Relaxed structures: ScVB4

In ScVB4, every V atom was replaced by Ti or Ta. Each began in the structure of ScVB4, and the atoms and the lattice relaxed within its symmetry.

ScVB4 (P6/mmm), relaxed in rev-vdW-DF2 (VASP):
{"group": "P6/mmm", "cell": {"a": 3.03, "c": 6.598}, "sites": [["B", "4h", "1/3", "2/3", 0.2693], ["Sc", "1a", 0, 0, 0], ["V", "1b", 0, 0, 0.5]]}

ScVB4 (P6/mmm), relaxed in OFR2 (VASP):
{"group": "P6/mmm", "cell": {"a": 3.035, "c": 6.595}, "sites": [["B", "4h", "1/3", "2/3", 0.2699], ["Sc", "1a", 0, 0, 0], ["V", "1b", 0, 0, 0.5]]}

ScVB4 (P6/mmm), relaxed in r2SCAN+SOC (our DFT code):
{"group": "P6/mmm", "cell": {"a": 3.03, "c": 6.615}, "sites": [["B", "4h", "1/3", "2/3", 0.27], ["Sc", "1a", 0, 0, 0], ["V", "1b", 0, 0, 0.5]]}

ScTiB4 (P6/mmm), relaxed in PBEsol (our DFT code):
{"group": "P6/mmm", "cell": {"a": 3.061, "c": 6.698}, "sites": [["B", "4h", "1/3", "2/3", 0.264], ["Sc", "1a", 0, 0, 0], ["Ti", "1b", 0, 0, 0.5]]}

ScTiB4 (P6/mmm), relaxed in rev-vdW-DF2 (VASP):
{"group": "P6/mmm", "cell": {"a": 3.07, "c": 6.753}, "sites": [["B", "4h", "1/3", "2/3", 0.2637], ["Sc", "1a", 0, 0, 0], ["Ti", "1b", 0, 0, 0.5]]}

ScTiB4 (P6/mmm), relaxed in OFR2 (VASP):
{"group": "P6/mmm", "cell": {"a": 3.076, "c": 6.76}, "sites": [["B", "4h", "1/3", "2/3", 0.264], ["Sc", "1a", 0, 0, 0], ["Ti", "1b", 0, 0, 0.5]]}

ScTiB4 (P6/mmm), relaxed in r2SCAN+SOC (our DFT code):
{"group": "P6/mmm", "cell": {"a": 3.073, "c": 6.78}, "sites": [["B", "4h", "1/3", "2/3", 0.264], ["Sc", "1a", 0, 0, 0], ["Ti", "1b", 0, 0, 0.5]]}

ScTaB4 (P6/mmm), relaxed in r2SCAN (our DFT code):
{"group": "P6/mmm", "cell": {"a": 3.083, "c": 6.877}, "sites": [["B", "4h", "1/3", "2/3", 0.256], ["Sc", "1a", 0, 0, 0], ["Ta", "1b", 0, 0, 0.5]]}

ScTaB4 (P6/mmm), relaxed in PBEsol (our DFT code):
{"group": "P6/mmm", "cell": {"a": 3.076, "c": 6.8}, "sites": [["B", "4h", "1/3", "2/3", 0.2553], ["Sc", "1a", 0, 0, 0], ["Ta", "1b", 0, 0, 0.5]]}

ScTaB4 (P6/mmm), relaxed in rev-vdW-DF2 (VASP):
{"group": "P6/mmm", "cell": {"a": 3.084, "c": 6.865}, "sites": [["B", "4h", "1/3", "2/3", 0.2548], ["Sc", "1a", 0, 0, 0], ["Ta", "1b", 0, 0, 0.5]]}

ScTaB4 (P6/mmm), relaxed in OFR2 (VASP):
{"group": "P6/mmm", "cell": {"a": 3.087, "c": 6.859}, "sites": [["B", "4h", "1/3", "2/3", 0.2557], ["Sc", "1a", 0, 0, 0], ["Ta", "1b", 0, 0, 0.5]]}

ScTaB4 (P6/mmm), relaxed in r2SCAN+SOC (our DFT code):
{"group": "P6/mmm", "cell": {"a": 3.083, "c": 6.876}, "sites": [["B", "4h", "1/3", "2/3", 0.2561], ["Sc", "1a", 0, 0, 0], ["Ta", "1b", 0, 0, 0.5]]}

ScTaB4 (P6/mmm), held on the lattice of ScVB4, relaxed in r2SCAN (our DFT code):
{"group": "P6/mmm", "cell": {"a": 3.03, "c": 6.615}, "sites": [["B", "4h", "1/3", "2/3", 0.2536], ["Sc", "1a", 0, 0, 0], ["Ta", "1b", 0, 0, 0.5]]}

ScTaB4 (P6/mmm), held on the lattice of ScVB4, relaxed in PBEsol (our DFT code):
{"group": "P6/mmm", "cell": {"a": 3.021, "c": 6.539}, "sites": [["B", "4h", "1/3", "2/3", 0.2527], ["Sc", "1a", 0, 0, 0], ["Ta", "1b", 0, 0, 0.5]]}

ScTaB4 (P6/mmm), held on the lattice of ScVB4, relaxed in rev-vdW-DF2 (VASP):
{"group": "P6/mmm", "cell": {"a": 3.03, "c": 6.598}, "sites": [["B", "4h", "1/3", "2/3", 0.2524], ["Sc", "1a", 0, 0, 0], ["Ta", "1b", 0, 0, 0.5]]}

ScTaB4 (P6/mmm), held on the lattice of ScVB4, relaxed in OFR2 (VASP):
{"group": "P6/mmm", "cell": {"a": 3.035, "c": 6.595}, "sites": [["B", "4h", "1/3", "2/3", 0.2532], ["Sc", "1a", 0, 0, 0], ["Ta", "1b", 0, 0, 0.5]]}

ScTaB4 (P6/mmm), held on the lattice of ScVB4, relaxed in r2SCAN+SOC (our DFT code):
{"group": "P6/mmm", "cell": {"a": 3.03, "c": 6.615}, "sites": [["B", "4h", "1/3", "2/3", 0.2537], ["Sc", "1a", 0, 0, 0], ["Ta", "1b", 0, 0, 0.5]]}
